Relaxed structures from a DFT study of these cases:
- an O vacancy with added N near the interface of orthorhombic Hf0.5Zr0.5O2(100) on amorphous SiO2
- an O vacancy near the interface of orthorhombic Hf0.5Zr0.5O2(100) on amorphous SiO2

They can include metastable forms and reference structures, such as a clean host or a free molecule. Learned potentials proposed many of the starting structures, and made any amorphous part.

A periodic cell (Hf25NO173Si37Zr25, charge +1), relaxed in r2SCAN:
261
Lattice="11.3069 0 0 0.0483 11.343 0 0 0 25.8547" pbc="T T T"
O 2.87 6.001 0.122
O 11.185 10.28 0.052
O 6.74 1.066 0.156
O 4.951 7.659 0.208
O 7.275 8.853 0.245
O 9.313 1.879 0.285
O 0.357 6.782 0.275
O 4.884 4.116 0.398
O 2.454 10.918 0.375
Zr 9.114 4.121 0.942
Hf 1.097 4.98 0.936
Zr 2.429 1.856 0.954
Hf 3.557 9.27 0.991
Zr 11.291 8.598 1.177
Zr 4.641 5.845 1.27
Zr 6.832 10.697 1.277
Hf 5.928 2.781 1.353
Hf 8.234 7.403 1.377
Hf 10.47 0.622 1.454
O 4.256 1.616 1.787
O 10.917 3.708 1.847
O 6.593 6.209 1.841
O 8.801 10.76 1.754
O 1.865 8.46 1.859
O 7.693 3.338 2.432
O 2.033 3.432 2.445
O 5.302 10.122 2.4
O 0.932 1.12 2.504
O 9.899 7.949 2.545
O 3.201 5.614 2.647
O 8.895 5.628 2.583
O 4.166 7.944 2.637
O 11.047 10.249 2.701
O 6.495 1.045 2.751
O 0.695 6.168 2.928
O 7.477 8.707 2.948
O 5.289 4.05 3.003
O 9.795 1.636 3.137
O 2.998 10.776 3.096
Zr 4.591 0.543 3.625
Zr 0.266 2.884 3.631
Zr 7.054 5.145 3.639
Zr 2.426 7.369 3.601
Zr 9.27 9.728 3.717
Hf 5.645 8.632 3.945
Hf 7.955 1.836 4.03
Hf 3.432 4.112 4.015
Hf 10.303 6.332 4.009
Hf 1.245 10.929 4.016
O 3.488 2.024 4.491
O 10.331 4.271 4.531
O 5.822 6.568 4.458
O 1.247 8.834 4.502
O 8.091 11.125 4.535
O 5.067 10.376 5.039
O 0.507 1.342 5.132
O 7.306 3.589 5.069
O 2.762 5.856 5.119
O 9.58 8.128 5.056
O 1.679 3.606 5.241
O 8.464 5.869 5.221
O 6.194 1.328 5.35
O 3.945 8.124 5.252
O 10.706 10.439 5.304
O 4.695 4.294 5.716
O 0.178 6.562 5.721
O 6.971 8.849 5.669
O 9.171 2.04 5.803
O 2.44 11.127 5.781
Zr 2.312 1.856 6.32
Zr 9.102 4.124 6.296
Zr 4.584 6.393 6.272
Zr 0.087 8.679 6.269
Zr 6.872 10.921 6.29
Hf 1.381 5.202 6.649
Hf 8.13 7.471 6.586
Hf 3.648 9.714 6.608
Hf 10.398 0.689 6.682
Hf 5.871 2.922 6.659
O 6.438 6.287 7.109
O 1.935 8.554 7.121
O 4.157 1.764 7.18
O 10.955 4.025 7.186
O 8.705 10.899 7.209
O 7.635 3.474 7.738
O 3.155 5.717 7.704
O 9.9 8.015 7.659
O 5.404 10.279 7.654
O 0.856 1.206 7.822
O 2.01 3.467 7.921
O 8.788 5.742 7.851
O 4.287 8.027 7.868
O 11.088 10.27 7.859
O 6.559 1.19 7.998
O 7.524 8.627 8.333
O 5.252 4.005 8.411
O 0.747 6.297 8.369
O 3.053 10.811 8.398
O 9.789 1.818 8.512
Zr 4.768 0.664 8.934
Zr 6.943 5.275 8.911
Zr 2.511 7.506 8.892
Zr 9.256 9.776 8.88
Zr 0.185 3.043 8.957
Hf 10.199 6.488 9.199
Hf 1.249 10.886 9.244
Hf 3.434 4.137 9.328
Hf 5.702 8.738 9.293
Hf 7.924 1.99 9.377
O 5.683 6.646 9.691
O 1.217 8.853 9.672
O 10.269 4.415 9.845
O 3.532 2.014 9.906
O 8.311 11.316 10.056
O 2.738 5.91 10.264
O 9.591 8.224 10.264
O 5.153 10.501 10.251
O 7.28 3.761 10.415
O 8.397 6.04 10.432
O 10.734 10.453 10.392
O 0.495 1.437 10.467
O 6.152 1.5 10.636
O 1.658 3.644 10.612
O 3.896 8.266 10.576
O 11.318 6.633 11.016
O 6.977 8.962 10.97
O 4.649 4.33 11.052
O 2.34 10.927 11.119
O 9.033 2.231 11.272
Zr 8.99 4.341 11.541
Zr 4.449 6.462 11.467
Zr 0.115 8.731 11.488
Zr 2.465 1.601 11.578
Hf 9.762 0.356 11.691
Zr 6.671 10.973 11.694
Hf 1.241 5.35 11.829
Hf 8.216 7.613 11.88
N 0.361 1.415 11.955
Hf 5.911 3.083 12.109
O 6.368 6.414 12.189
O 1.822 8.303 12.309
O 10.879 4.043 12.429
Hf 3.361 9.548 12.416
O 8.342 10.976 12.698
O 3.003 5.842 12.859
O 9.882 8.23 12.911
O 8.762 5.844 13.046
O 10.906 10.413 13.004
O 3.52 0.876 13.086
Si 0.277 2.766 13.062
O 6.099 1.298 13.155
O 4.598 7.795 13.217
O 5.231 10.371 13.182
O 1.881 3.165 13.251
O 7.418 3.858 13.253
O 4.463 3.379 13.525
Si 6.085 7.272 13.612
O 7.284 8.302 13.584
O 0.775 5.864 13.755
Si 4.891 0.487 13.888
Si 10.303 9.326 14.067
Si 7.778 5.188 14.194
Si 2.241 6.11 14.346
O 2.702 9.841 14.272
O 10.956 2.15 14.369
Si 3.124 3.457 14.395
O 6.444 6.047 14.653
O 0.28 8.731 14.834
O 2.822 4.833 15.168
O 2.484 7.412 15.247
O 9.168 9.63 15.171
Si 1.836 8.909 15.263
O 4.858 0.668 15.501
O 2.908 2.291 15.489
O 8.639 4.965 15.534
O 0.284 0.174 15.946
Si 10.994 1.664 15.929
O 9.447 1.614 16.376
Si 4.138 1.825 16.427
O 9.424 7.353 16.446
O 5.073 3.155 16.6
Si 9.386 5.771 16.748
Si 9.146 8.942 16.653
O 1.72 9.514 16.783
O 0.51 2.701 16.866
O 10.829 5.076 16.97
Si 0.468 10.469 17.193
O 7.516 3.002 17.39
O 7.721 9.149 17.434
O 10.384 9.644 17.449
Si 8.778 2.101 17.766
Si 6.072 3.539 17.823
O 3.676 1.383 17.919
Si 11.167 3.783 17.904
O 6.143 5.113 18.215
O 8.686 5.518 18.169
O 0.645 0.073 18.497
O 9.879 3.009 18.54
O 8.326 0.81 18.605
Si 7.061 8.889 18.917
O 5.593 2.681 19.106
O 0.776 4.238 19.147
Si 7.385 5.78 19.064
O 5.448 8.99 19.192
O 7.365 7.361 19.311
Si 4.269 1.799 19.394
O 1.238 6.821 19.593
O 0.69 9.359 19.922
O 7.746 9.955 19.921
Si 8.497 0.01 19.996
Si 0.322 10.913 19.998
O 4.702 0.463 20.164
Si 1.165 5.341 20.255
O 10.077 11.063 20.317
O 3.32 2.614 20.436
O 3.104 8.545 20.418
O 7.509 5.042 20.49
Si 1.542 8.142 20.489
Si 4.694 8.697 20.617
O 2.632 5.057 20.85
O 1.059 0.391 21.128
O 7.97 0.953 21.176
O 5.085 4.376 21.208
O 5.273 7.371 21.349
Si 3.577 3.902 21.425
O 0.191 5.417 21.568
Si 4.695 0.083 21.744
Si 6.585 4.589 21.736
O 5.017 9.847 21.717
O 0.965 7.878 21.986
O 7.168 3.213 22.315
O 3.291 0.387 22.43
Si 7.246 1.616 22.425
Si 1.716 0.628 22.571
O 5.791 0.935 22.569
Si 0.428 6.536 22.74
O 6.513 5.718 22.899
Si 5.499 6.983 22.905
O 3.366 3.694 23.027
O 1.413 2.113 23.148
O 4.099 6.673 23.636
O 10.394 6.681 23.632
O 6.206 8.194 23.744
O 1.218 10.916 23.688
O 8.119 1.36 23.776
O 1.616 6.195 23.777
Si 2.513 2.854 24.125
Si 2.811 6.923 24.613
O 3.322 1.751 24.975
O 2.656 8.456 25.122
Si 10.199 6.429 25.238
Si 5.9 8.68 25.234
Si 7.942 1.891 25.27
Si 1.138 11.105 25.273
O 1.864 3.587 25.482
O 10.692 4.785 25.527
O 7.449 3.396 25.631
O 5.217 10.103 25.61
O 0.602 1.23 25.811
O 8.647 5.895 25.809
O 9.695 7.978 25.825

A periodic cell (Hf25NO173Si37Zr25, charge +1), relaxed in r2SCAN:
261
Lattice="11.3069 0 0 0.0483 11.343 0 0 0 25.8547" pbc="T T T"
O 9.682 7.985 0.012
O 11.19 10.264 0.031
O 6.728 1.059 0.167
O 2.878 6.002 0.174
O 4.951 7.634 0.218
O 7.263 8.825 0.248
O 9.301 1.881 0.306
O 0.338 6.769 0.33
O 4.86 4.091 0.417
O 2.449 10.906 0.376
Zr 2.425 1.831 0.95
Hf 1.092 4.963 0.945
Zr 9.116 4.113 0.952
Hf 3.555 9.273 1.037
Zr 11.292 8.6 1.188
Zr 4.646 5.827 1.293
Zr 6.83 10.678 1.267
Hf 10.465 0.597 1.436
Hf 5.908 2.762 1.371
Hf 8.228 7.387 1.397
O 8.797 10.721 1.742
O 4.251 1.573 1.787
O 10.92 3.673 1.834
O 6.599 6.172 1.857
O 1.862 8.432 1.879
O 7.691 3.303 2.443
O 5.319 10.071 2.407
O 0.938 1.071 2.469
O 2.03 3.393 2.453
O 8.9 5.592 2.585
O 4.168 7.896 2.644
O 9.912 7.91 2.56
O 3.214 5.568 2.67
O 11.037 10.22 2.691
O 6.488 1.003 2.75
O 0.707 6.106 2.942
O 5.29 4.003 3.02
O 7.483 8.657 2.969
O 3.01 10.705 3.049
O 9.788 1.597 3.119
Zr 4.597 0.49 3.62
Zr 0.263 2.831 3.617
Zr 7.062 5.093 3.646
Zr 2.426 7.314 3.607
Zr 9.268 9.679 3.719
Hf 7.949 1.794 4.018
Hf 3.423 4.057 4.017
Hf 10.308 6.284 4.008
Hf 5.644 8.577 3.952
Hf 1.254 10.865 3.985
O 3.489 1.963 4.473
O 10.328 4.217 4.52
O 5.819 6.514 4.466
O 1.234 8.769 4.497
O 8.09 11.079 4.537
O 0.503 1.261 5.049
O 5.064 10.319 5.045
O 7.294 3.534 5.07
O 2.749 5.794 5.128
O 9.57 8.069 5.054
O 1.674 3.533 5.243
O 8.466 5.808 5.217
O 6.175 1.275 5.34
O 3.936 8.067 5.25
O 10.711 10.358 5.285
O 4.68 4.23 5.723
O 0.177 6.493 5.728
O 6.957 8.79 5.679
O 2.462 11.053 5.736
O 9.163 1.989 5.771
Zr 2.303 1.775 6.29
Zr 9.109 4.059 6.286
Zr 4.579 6.328 6.262
Zr 0.084 8.601 6.267
Zr 6.853 10.868 6.289
Hf 10.36 0.603 6.616
Hf 8.12 7.403 6.573
Hf 3.65 9.654 6.612
Hf 5.85 2.858 6.656
Hf 1.368 5.111 6.654
O 6.43 6.204 7.104
O 1.94 8.51 7.123
O 4.132 1.714 7.205
O 10.948 3.958 7.179
O 8.68 10.796 7.189
O 0.82 1.101 7.628
O 9.888 7.926 7.635
O 7.615 3.417 7.726
O 3.159 5.622 7.699
O 5.407 10.206 7.688
O 8.779 5.658 7.841
O 4.299 7.954 7.856
O 11.036 10.184 7.853
O 6.519 1.127 7.982
O 1.994 3.366 7.951
O 7.516 8.521 8.336
O 9.756 1.741 8.431
O 5.242 3.923 8.44
O 0.762 6.241 8.355
O 3.058 10.786 8.389
Zr 0.175 2.857 8.947
Zr 6.93 5.229 8.916
Zr 2.543 7.381 8.863
Zr 9.223 9.686 8.888
Zr 4.733 0.608 8.967
Hf 10.203 6.377 9.148
Hf 1.207 10.813 9.163
Hf 7.896 1.961 9.313
Hf 3.431 4.012 9.35
Hf 5.702 8.69 9.296
O 1.254 8.734 9.637
O 5.668 6.597 9.687
O 10.334 4.347 9.851
O 3.531 1.93 10.014
O 8.326 11.287 9.967
O 0.578 1.194 10.153
O 9.65 8.094 10.217
O 2.714 5.783 10.27
O 5.131 10.439 10.314
O 7.281 3.73 10.423
O 8.411 5.994 10.41
O 10.753 10.293 10.426
O 6.196 1.458 10.641
O 1.613 3.471 10.641
O 3.898 8.182 10.559
O 7.08 8.977 10.917
O 9.105 2.244 11.08
O 4.666 4.298 11.069
O 11.317 6.486 11.055
O 2.262 10.818 11.112
Zr 0.23 8.519 11.385
Hf 9.863 0.444 11.486
Zr 2.183 1.498 11.535
Zr 9.028 4.303 11.496
Zr 4.449 6.39 11.478
Zr 6.739 10.983 11.702
Hf 8.293 7.642 11.846
Hf 1.206 5.125 11.855
Hf 5.907 3.06 12.127
O 6.425 6.464 12.134
O 1.882 8.282 12.338
Hf 3.434 9.543 12.297
O 10.834 3.752 12.525
O 8.469 11.145 12.616
N 0.114 1.12 12.797
O 2.938 5.784 12.828
O 9.923 8.813 12.763
O 3.49 0.89 12.962
O 8.862 5.917 13.002
O 5.251 10.377 13.137
O 6.088 1.293 13.161
O 7.473 3.905 13.204
O 4.627 7.747 13.204
O 11.094 11.069 13.206
O 1.801 3.119 13.293
Si 0.18 2.68 13.545
O 7.341 8.351 13.532
O 4.452 3.381 13.551
Si 6.145 7.3 13.561
O 0.703 5.775 13.735
Si 4.822 0.49 13.822
Si 7.869 5.236 14.139
Si 10.339 9.737 14.056
O 2.824 9.872 14.184
Si 2.17 6.082 14.303
Si 3.092 3.447 14.389
O 6.537 6.089 14.605
O 0.329 9.017 14.656
O 11.003 2.692 15.031
O 2.379 7.427 15.14
Si 1.894 8.976 15.127
O 2.779 4.836 15.15
O 9.221 9.819 15.207
O 4.782 0.676 15.438
O 2.833 2.297 15.499
O 8.746 5.018 15.465
O 0.376 0.301 16.067
O 9.55 7.42 16.339
Si 4.102 1.832 16.39
Si 11.044 1.751 16.351
O 5.024 3.182 16.51
Si 9.246 8.997 16.64
O 9.498 1.519 16.749
Si 9.438 5.838 16.696
O 1.817 9.519 16.665
O 10.814 5.059 17.067
Si 0.615 10.461 17.193
O 7.475 3.124 17.277
O 0.517 2.637 17.446
O 7.823 9.16 17.442
O 10.519 9.647 17.425
Si 6.013 3.638 17.714
O 3.689 1.402 17.896
Si 8.64 2.23 17.921
O 6.083 5.22 18.087
O 8.617 5.695 18.06
Si 11.05 3.872 18.167
O 0.997 11.242 18.554
O 9.666 3.204 18.727
O 7.948 1.066 18.787
Si 7.081 8.951 18.91
O 5.536 2.829 19.025
Si 7.316 5.858 18.97
O 5.466 9.121 19.19
O 7.277 7.416 19.329
Si 4.265 1.889 19.354
O 0.645 4.394 19.365
O 1.291 6.96 19.724
O 10.03 0.015 19.918
O 7.822 9.99 19.901
Si 8.442 0.11 19.99
Si 0.311 10.967 19.996
O 4.774 0.598 20.154
O 0.467 9.39 20.211
O 3.281 2.683 20.387
O 7.455 5.053 20.357
Si 1.169 5.488 20.395
O 3.061 8.83 20.412
Si 1.546 8.286 20.628
Si 4.675 8.848 20.61
O 2.634 5.126 20.939
O 0.937 0.482 21.166
O 5.078 4.365 21.206
O 5.143 7.476 21.341
O 8.051 0.828 21.357
Si 3.564 3.923 21.433
Si 4.705 0.205 21.729
Si 6.593 4.62 21.654
O 0.18 5.559 21.677
O 5.074 9.975 21.709
O 7.25 3.262 22.215
O 1.146 7.943 22.165
O 3.258 0.463 22.339
Si 7.262 1.673 22.447
Si 1.687 0.676 22.567
O 5.763 1.085 22.578
O 6.519 5.791 22.777
Si 0.474 6.629 22.861
Si 5.46 7.02 22.867
O 3.378 3.675 23.032
O 1.386 2.148 23.171
O 4.101 6.646 23.652
O 10.415 6.788 23.7
O 6.167 8.213 23.733
O 1.251 10.926 23.675
O 8.107 1.436 23.808
O 1.618 6.165 23.889
Si 2.514 2.856 24.135
Si 2.839 6.918 24.663
O 3.311 1.728 24.964
O 2.668 8.453 25.152
Si 5.884 8.663 25.239
Si 7.924 1.908 25.308
Si 10.192 6.439 25.279
Si 1.144 11.096 25.261
O 1.88 3.58 25.498
O 10.685 4.788 25.528
O 5.21 10.089 25.629
O 7.426 3.407 25.669
O 0.593 1.219 25.793
O 8.642 5.892 25.819

A periodic cell (Hf25NO173Si37Zr25, charge +1), relaxed in r2SCAN:
261
Lattice="11.3069 0 0 0.0483 11.343 0 0 0 25.8547" pbc="T T T"
O 9.685 7.984 -0.001
O 11.184 10.269 0.034
O 2.877 6.008 0.134
O 6.733 1.067 0.154
O 4.95 7.652 0.217
O 9.307 1.882 0.293
O 0.35 6.779 0.302
O 7.267 8.841 0.253
O 4.874 4.107 0.394
O 2.444 10.914 0.372
Zr 9.117 4.118 0.941
Hf 1.102 4.977 0.941
Zr 2.42 1.835 0.951
Hf 3.555 9.285 1.031
Zr 11.289 8.6 1.184
Zr 4.641 5.837 1.273
Zr 6.828 10.692 1.267
Hf 10.464 0.603 1.434
Hf 5.912 2.772 1.35
Hf 8.227 7.392 1.389
O 8.794 10.735 1.742
O 4.251 1.592 1.783
O 10.921 3.689 1.829
O 6.594 6.186 1.845
O 1.863 8.443 1.865
O 7.685 3.316 2.426
O 5.313 10.085 2.401
O 0.931 1.084 2.469
O 2.026 3.398 2.451
O 3.188 5.577 2.628
O 8.894 5.604 2.583
O 4.164 7.908 2.646
O 9.904 7.923 2.554
O 6.484 1.018 2.742
O 11.035 10.229 2.689
O 0.693 6.132 2.93
O 5.282 4.028 3.001
O 7.479 8.668 2.966
O 3.006 10.727 3.045
O 9.784 1.615 3.113
Zr 4.594 0.507 3.615
Zr 0.257 2.849 3.613
Zr 7.055 5.111 3.638
Zr 2.42 7.328 3.6
Zr 9.26 9.696 3.714
Hf 7.946 1.809 4.011
Hf 3.423 4.076 3.999
Hf 10.301 6.302 4.007
Hf 5.643 8.59 3.95
Hf 1.251 10.883 3.983
O 3.49 1.983 4.47
O 10.328 4.238 4.519
O 5.821 6.529 4.459
O 1.238 8.79 4.492
O 8.082 11.097 4.529
O 5.06 10.335 5.037
O 0.5 1.281 5.052
O 7.292 3.55 5.058
O 2.751 5.806 5.092
O 9.568 8.089 5.053
O 1.672 3.555 5.237
O 8.462 5.827 5.225
O 6.167 1.293 5.336
O 3.938 8.082 5.258
O 10.707 10.381 5.278
O 4.68 4.247 5.717
O 0.178 6.52 5.723
O 6.956 8.809 5.678
O 2.462 11.078 5.738
O 9.161 2.009 5.764
Zr 2.306 1.803 6.283
Zr 9.107 4.077 6.286
Zr 4.568 6.34 6.263
Zr 0.079 8.629 6.262
Zr 6.842 10.888 6.292
Hf 10.365 0.627 6.61
Hf 1.368 5.135 6.645
Hf 8.115 7.427 6.577
Hf 3.65 9.675 6.611
Hf 5.852 2.871 6.652
O 6.423 6.23 7.118
O 1.937 8.524 7.115
O 4.119 1.757 7.217
O 10.941 3.979 7.18
O 8.679 10.83 7.174
O 0.824 1.136 7.642
O 3.132 5.681 7.649
O 9.883 7.962 7.636
O 7.615 3.441 7.72
O 5.398 10.225 7.674
O 11.049 10.222 7.841
O 1.988 3.402 7.945
O 8.783 5.685 7.857
O 4.29 7.979 7.877
O 6.502 1.161 7.983
O 7.505 8.549 8.344
O 9.749 1.768 8.429
O 5.249 3.942 8.444
O 0.752 6.268 8.362
O 3.046 10.792 8.395
Zr 2.521 7.412 8.843
Zr 0.175 2.874 8.939
Zr 6.936 5.24 8.911
Zr 9.214 9.743 8.884
Zr 4.703 0.627 8.997
Hf 10.197 6.446 9.158
Hf 1.203 10.868 9.172
Hf 7.893 1.952 9.315
Hf 5.698 8.703 9.298
Hf 3.464 3.874 9.371
O 1.237 8.776 9.629
O 5.669 6.601 9.721
O 10.412 4.41 9.887
O 8.266 11.297 9.947
O 3.493 1.904 10.019
O 0.523 1.229 10.19
O 2.74 5.747 10.222
O 9.621 8.153 10.229
O 5.138 10.442 10.295
O 7.298 3.739 10.418
O 8.423 6.002 10.418
O 10.702 10.368 10.375
O 6.201 1.467 10.648
O 1.606 3.458 10.627
O 3.872 8.161 10.6
O 7.031 8.951 10.951
O 9.144 2.281 11.118
O 4.654 4.28 11.103
O 11.332 6.587 11.052
O 2.221 10.792 11.173
Zr 0.198 8.676 11.392
Zr 9.056 4.326 11.501
Zr 4.459 6.362 11.476
Hf 9.942 0.503 11.565
Hf 1.257 5.172 11.579
Zr 6.754 10.968 11.695
Zr 1.931 1.426 11.802
Hf 8.263 7.622 11.853
Hf 5.965 3.033 12.111
O 6.41 6.387 12.162
Hf 3.376 9.495 12.319
O 1.806 8.275 12.369
O 10.937 4.022 12.52
O 8.504 11.068 12.58
O 2.71 5.872 12.833
O 9.898 8.547 12.824
N 0.241 0.736 12.903
O 3.47 0.968 13.036
O 8.86 5.893 13.021
O 11.144 10.629 13.002
O 5.186 10.365 13.112
O 6.104 1.252 13.153
O 7.535 3.855 13.218
O 4.594 7.632 13.256
O 1.891 3.309 13.396
O 4.604 3.401 13.569
Si 6.129 7.219 13.594
O 7.291 8.299 13.552
Si 4.814 0.481 13.818
Si 0.382 3.846 13.936
Si 10.324 9.534 14.052
Si 7.889 5.189 14.159
O 2.776 9.822 14.218
O 0.717 5.401 14.335
Si 3.269 3.474 14.413
Si 2.259 6.034 14.429
O 6.551 6.018 14.639
O 0.278 8.862 14.775
O 11.016 2.792 14.874
O 3.133 4.906 15.167
O 2.34 7.401 15.219
Si 1.85 8.959 15.193
O 9.186 9.748 15.165
O 4.8 0.649 15.443
O 2.92 2.354 15.523
O 8.803 5.011 15.477
O 0.371 0.334 15.96
Si 11.082 1.818 16.173
Si 4.156 1.806 16.416
O 9.531 7.418 16.417
O 9.537 1.615 16.588
O 5.112 3.127 16.558
Si 9.209 9.007 16.64
Si 9.447 5.83 16.743
O 1.764 9.572 16.705
O 10.846 5.08 17.091
Si 0.548 10.55 17.153
O 0.584 2.686 17.277
O 7.542 3.109 17.349
O 7.784 9.174 17.43
O 10.452 9.736 17.399
Si 6.072 3.585 17.781
O 3.714 1.382 17.917
Si 8.742 2.19 17.869
Si 11.13 3.843 18.127
O 8.637 5.622 18.1
O 6.104 5.166 18.161
O 0.802 0.053 18.498
O 8.14 0.944 18.682
O 9.786 3.119 18.706
Si 7.082 8.938 18.908
Si 7.343 5.831 19.015
O 5.601 2.744 19.075
O 5.473 9.092 19.197
O 0.737 4.333 19.333
O 7.312 7.401 19.305
Si 4.291 1.848 19.384
O 1.329 6.911 19.684
O 7.821 9.967 19.909
Si 8.476 0.07 19.996
O 0.601 9.39 20.012
Si 0.343 10.967 19.978
O 10.097 11.248 20.149
O 4.749 0.537 20.179
O 3.323 2.668 20.411
O 7.497 5.068 20.423
Si 1.204 5.449 20.375
O 3.107 8.752 20.447
Si 1.571 8.253 20.566
Si 4.715 8.809 20.629
O 2.66 5.111 20.953
O 1.047 0.438 21.132
O 5.109 4.372 21.214
O 7.975 0.894 21.263
O 5.223 7.445 21.344
Si 3.599 3.916 21.449
O 0.191 5.54 21.64
Si 6.614 4.622 21.702
O 5.107 9.936 21.732
Si 4.721 0.162 21.76
O 1.045 7.971 22.08
O 7.25 3.264 22.274
O 3.291 0.409 22.408
Si 7.258 1.669 22.446
Si 1.719 0.653 22.57
O 5.767 1.066 22.595
O 6.534 5.775 22.839
Si 0.449 6.639 22.811
Si 5.491 7.018 22.887
O 3.408 3.675 23.047
O 1.42 2.136 23.151
O 4.109 6.674 23.64
O 10.401 6.769 23.674
O 6.193 8.217 23.744
O 1.227 10.925 23.673
O 8.124 1.397 23.791
O 1.622 6.222 23.827
Si 2.529 2.853 24.136
Si 2.836 6.943 24.637
O 3.321 1.731 24.975
O 2.673 8.474 25.139
Si 5.89 8.678 25.243
Si 7.935 1.902 25.286
Si 10.195 6.44 25.262
Si 1.136 11.099 25.26
O 1.879 3.583 25.49
O 10.692 4.794 25.521
O 7.439 3.405 25.639
O 5.215 10.104 25.623
O 0.591 1.224 25.789
O 8.645 5.895 25.812
